Relaxed structures: P63/mmc NbSe2(0001) on P63/mmc TiSe(10-10)

16 cells of NbSe2(0001) on 7 of TiSe(10-10), with [7-5-20] along [1-211]; the film is strained by +1.6% and −4.5% in the plane and +1.1% along its normal. The learned potential PET-MAD placed the film on the substrate, for up to three pairs of terminations. DFT then relaxed up to 6 Å on each side of the interface, with the rest of the substrate held and the rest of the film rigid, and the same atoms of each slab alone.

The interface (32 Nb, 120 Se and 56 Ti atoms), relaxed in r2SCAN+rVV10:
208
Lattice="-10.2441 6.7532 0 -3.4147 -13.5063 0 0 0 38.4" pbc="T T F"
Se -3.416 -11.819 7.686
Se -10.245 -5.066 7.686
Se -6.831 -5.066 7.686
Se -3.416 -5.066 7.686
Se -10.245 1.687 7.686
Se -6.831 1.687 7.686
Se -3.416 1.687 7.686
Ti -5.123 -10.328 8.965
Ti -11.954 -6.558 8.967
Ti -8.539 -6.558 8.967
Ti -5.125 -6.558 8.967
Ti -1.71 -6.558 8.967
Ti -11.953 -3.575 8.965
Ti -8.538 -3.575 8.965
Ti -5.123 -3.575 8.965
Ti -1.708 -3.575 8.965
Ti -8.539 0.195 8.967
Ti -5.125 0.195 8.967
Ti -1.71 0.195 8.967
Ti -8.538 3.178 8.965
Ti -5.123 3.178 8.965
Se -10.245 -8.441 9.551
Se -6.83 -8.441 9.551
Se -3.416 -8.441 9.551
Se -10.245 -1.688 9.551
Se -6.83 -1.688 9.551
Se -3.416 -1.688 9.551
Se -10.245 5.065 9.551
Se -5.126 -11.816 10.877
Se -11.956 -5.063 10.877
Se -8.541 -5.063 10.877
Se -5.126 -5.063 10.877
Se -1.712 -5.063 10.877
Se -8.541 1.69 10.877
Se -5.126 1.69 10.877
Ti -6.833 -10.089 11.672
Ti -3.418 -10.089 11.672
Ti -10.247 -6.796 11.669
Ti -6.833 -6.796 11.669
Ti -3.418 -6.796 11.669
Ti -10.247 -3.335 11.672
Ti -6.833 -3.335 11.672
Ti -3.418 -3.335 11.672
Ti -10.247 -0.042 11.669
Ti -6.833 -0.042 11.669
Ti -3.418 -0.042 11.669
Ti -10.247 3.418 11.672
Ti -6.833 3.418 11.672
Ti -10.247 6.711 11.669
Se -8.539 -8.439 12.679
Se -5.124 -8.439 12.679
Se -11.953 -1.686 12.679
Se -8.539 -1.686 12.679
Se -5.124 -1.686 12.679
Se -1.709 -1.686 12.679
Se -8.539 5.067 12.679
Se -3.426 -11.81 13.716
Se -6.831 -5.074 13.723
Se -3.406 -5.088 13.715
Se -10.257 -5.044 13.713
Se -10.241 1.679 13.713
Se -6.83 1.696 13.722
Se -3.419 1.689 13.723
Ti -5.141 -10.139 14.767
Ti -11.934 -6.705 14.769
Ti -8.589 -6.698 14.779
Ti -5.122 -6.702 14.76
Ti -12.002 -3.405 14.752
Ti -8.522 -3.437 14.756
Ti -5.088 -3.438 14.779
Ti -1.723 -3.425 14.759
Ti -11.905 0.021 14.762
Ti -8.536 0.012 14.768
Ti -5.161 0.038 14.78
Ti -1.703 0.057 14.779
Ti -8.549 3.327 14.771
Ti -5.085 3.347 14.79
Se -10.253 -8.46 15.521
Se -3.421 -8.405 15.545
Se -10.238 -1.745 15.541
Se -6.823 -1.736 15.543
Se -3.413 -1.672 15.507
Se -10.247 5.068 15.492
Se -6.841 -8.382 15.57
Se -5.123 -11.786 16.818
Se -8.524 -5.056 16.838
Se -5.142 -5.085 16.843
Se -1.724 -5.086 16.81
Se -11.942 -5.044 16.814
Se -8.534 1.665 16.807
Se -5.117 1.69 16.824
Ti -6.897 -9.976 17.432
Ti -3.389 -9.987 17.416
Ti -10.271 -6.886 17.39
Ti -3.418 -3.241 17.377
Ti -10.248 -0.142 17.387
Ti -6.767 -0.145 17.4
Ti -3.359 -0.141 17.426
Ti -10.242 3.501 17.365
Ti -6.879 3.513 17.443
Ti -10.258 6.62 17.382
Ti -3.461 -6.898 17.523
Ti -10.194 -3.233 17.535
Ti -6.791 -3.218 17.529
Ti -6.866 -6.908 17.593
Se -5.15 -8.47 18.529
Se -11.944 -1.688 18.522
Se -8.496 -1.661 18.523
Se -5.046 -1.664 18.535
Se -1.677 -1.702 18.508
Se -8.584 5.053 18.522
Se -8.63 -8.448 18.558
Se -7.218 -6.647 21.023
Se -9.64 -4.096 21.043
Se -10.463 -7.462 21.14
Se -4.004 -5.851 21.057
Se -12.838 -4.981 21.099
Se -6.423 -3.31 21.075
Se -2.374 0.901 21.13
Se -11.077 1.777 21.136
Se -7.864 2.628 21.116
Se -8.036 -10.111 21.157
Se -3.198 -2.484 21.212
Se -5.598 0.118 21.186
Se -4.847 -9.248 21.317
Se -8.79 -0.687 21.313
Se -10.249 5.158 21.251
Se -11.934 -1.585 21.392
Nb -9.068 -6.054 22.745
Nb -5.873 -5.249 22.747
Nb -6.787 -8.565 22.808
Nb -12.313 -6.881 22.846
Nb -2.727 -4.443 22.834
Nb -11.463 -3.625 22.844
Nb -8.279 -2.74 22.797
Nb -5.105 -1.89 22.813
Nb -9.73 3.181 22.837
Nb -6.521 4.084 22.776
Nb -4.419 -11.235 22.877
Nb -3.595 -7.702 22.926
Nb -1.888 -1.006 22.878
Nb -7.397 0.731 22.906
Nb -4.192 1.488 22.869
Nb -10.628 -0.081 22.971
Se -7.248 -6.636 24.446
Se -8.092 -10.03 24.477
Se -4.928 -9.226 24.522
Se -10.413 -7.487 24.451
Se -4.09 -5.785 24.541
Se -9.581 -4.164 24.474
Se -6.408 -3.332 24.456
Se -3.224 -2.472 24.498
Se -8.731 -0.799 24.54
Se -5.55 0.047 24.526
Se -7.856 2.689 24.507
Se -10.228 5.156 24.51
Se -12.8 -4.994 24.55
Se -11.954 -1.643 24.569
Se -2.366 0.907 24.565
Se -11.106 1.847 24.566
Se -3.868 -13.203 27.532
Se -6.216 -10.67 27.532
Se -3.015 -9.826 27.532
Se -8.563 -8.138 27.532
Se -5.362 -7.294 27.532
Se -2.161 -6.45 27.532
Se -10.911 -5.606 27.532
Se -7.71 -4.761 27.532
Se -4.509 -3.917 27.532
Se -1.307 -3.073 27.532
Se -10.057 -2.229 27.532
Se -6.856 -1.385 27.532
Se -3.655 -0.541 27.532
Se -9.204 1.148 27.532
Se -6.002 1.992 27.532
Se -8.35 4.524 27.532
Nb -4.355 -11.258 29.197
Nb -6.703 -8.726 29.197
Nb -3.502 -7.881 29.197
Nb -12.252 -7.037 29.197
Nb -9.05 -6.193 29.197
Nb -5.849 -5.349 29.197
Nb -2.648 -4.505 29.197
Nb -11.398 -3.661 29.197
Nb -8.197 -2.816 29.197
Nb -4.995 -1.972 29.197
Nb -1.794 -1.128 29.197
Nb -10.544 -0.284 29.197
Nb -7.343 0.56 29.197
Nb -4.142 1.404 29.197
Nb -9.691 3.093 29.197
Nb -6.489 3.937 29.197
Se -3.868 -13.202 30.886
Se -6.216 -10.67 30.886
Se -3.015 -9.826 30.886
Se -8.563 -8.137 30.886
Se -5.362 -7.293 30.886
Se -2.161 -6.449 30.886
Se -10.911 -5.605 30.886
Se -7.71 -4.761 30.886
Se -4.508 -3.917 30.886
Se -1.307 -3.072 30.886
Se -10.057 -2.228 30.886
Se -6.856 -1.384 30.886
Se -3.655 -0.54 30.886
Se -9.204 1.148 30.886
Se -6.002 1.992 30.886
Se -8.35 4.525 30.886

The strained slab of P63/mmc NbSe2(0001) alone (32 Nb and 64 Se atoms), relaxed in r2SCAN+rVV10:
96
Lattice="-10.2441 6.7532 0 -3.4147 -13.5063 0 0 0 23.04" pbc="T T F"
Se -8.107 -10.088 6.664
Se -4.905 -9.244 6.664
Se -10.454 -7.556 6.664
Se -7.253 -6.712 6.664
Se -4.052 -5.868 6.664
Se -12.802 -5.024 6.664
Se -9.601 -4.179 6.664
Se -6.399 -3.335 6.664
Se -3.198 -2.491 6.664
Se -11.948 -1.647 6.664
Se -8.747 -0.803 6.664
Se -5.545 0.041 6.664
Se -2.344 0.885 6.664
Se -11.094 1.73 6.664
Se -7.893 2.574 6.664
Se -10.241 5.106 6.664
Nb -4.423 -11.185 8.351
Nb -6.771 -8.653 8.351
Nb -3.57 -7.809 8.351
Nb -12.32 -6.965 8.351
Nb -9.118 -6.121 8.351
Nb -5.917 -5.276 8.351
Nb -2.716 -4.432 8.351
Nb -11.466 -3.588 8.351
Nb -8.265 -2.744 8.351
Nb -5.064 -1.9 8.351
Nb -1.862 -1.056 8.351
Nb -10.612 -0.211 8.351
Nb -7.411 0.633 8.351
Nb -4.21 1.477 8.351
Nb -9.759 3.165 8.351
Nb -6.558 4.009 8.351
Se -8.108 -10.084 10.02
Se -4.907 -9.24 10.02
Se -10.456 -7.551 10.02
Se -7.254 -6.707 10.02
Se -4.053 -5.863 10.02
Se -12.803 -5.019 10.02
Se -9.602 -4.175 10.02
Se -6.401 -3.331 10.02
Se -3.2 -2.486 10.02
Se -11.95 -1.642 10.02
Se -8.748 -0.798 10.02
Se -5.547 0.046 10.02
Se -2.346 0.89 10.02
Se -11.096 1.734 10.02
Se -7.895 2.578 10.02
Se -10.242 5.111 10.02
Se -3.886 -13.159 12.992
Se -6.234 -10.626 12.992
Se -3.033 -9.782 12.992
Se -8.581 -8.094 12.992
Se -5.38 -7.25 12.992
Se -2.179 -6.406 12.992
Se -10.929 -5.561 12.992
Se -7.728 -4.717 12.992
Se -4.527 -3.873 12.992
Se -1.325 -3.029 12.992
Se -10.075 -2.185 12.992
Se -6.874 -1.341 12.992
Se -3.673 -0.497 12.992
Se -9.222 1.192 12.992
Se -6.02 2.036 12.992
Se -8.368 4.568 12.992
Nb -4.373 -11.214 14.658
Nb -6.721 -8.681 14.658
Nb -3.519 -7.837 14.658
Nb -12.27 -6.993 14.658
Nb -9.068 -6.149 14.658
Nb -5.867 -5.305 14.658
Nb -2.666 -4.461 14.658
Nb -11.416 -3.617 14.658
Nb -8.215 -2.772 14.658
Nb -5.013 -1.928 14.658
Nb -1.812 -1.084 14.658
Nb -10.562 -0.24 14.658
Nb -7.361 0.604 14.658
Nb -4.16 1.448 14.658
Nb -9.709 3.137 14.658
Nb -6.507 3.981 14.658
Se -3.886 -13.158 16.346
Se -6.234 -10.626 16.346
Se -3.033 -9.782 16.346
Se -8.581 -8.093 16.346
Se -5.38 -7.249 16.346
Se -2.179 -6.405 16.346
Se -10.929 -5.561 16.346
Se -7.728 -4.717 16.346
Se -4.526 -3.873 16.346
Se -1.325 -3.028 16.346
Se -10.075 -2.184 16.346
Se -6.874 -1.34 16.346
Se -3.673 -0.496 16.346
Se -9.222 1.192 16.346
Se -6.02 2.036 16.346
Se -8.368 4.569 16.346
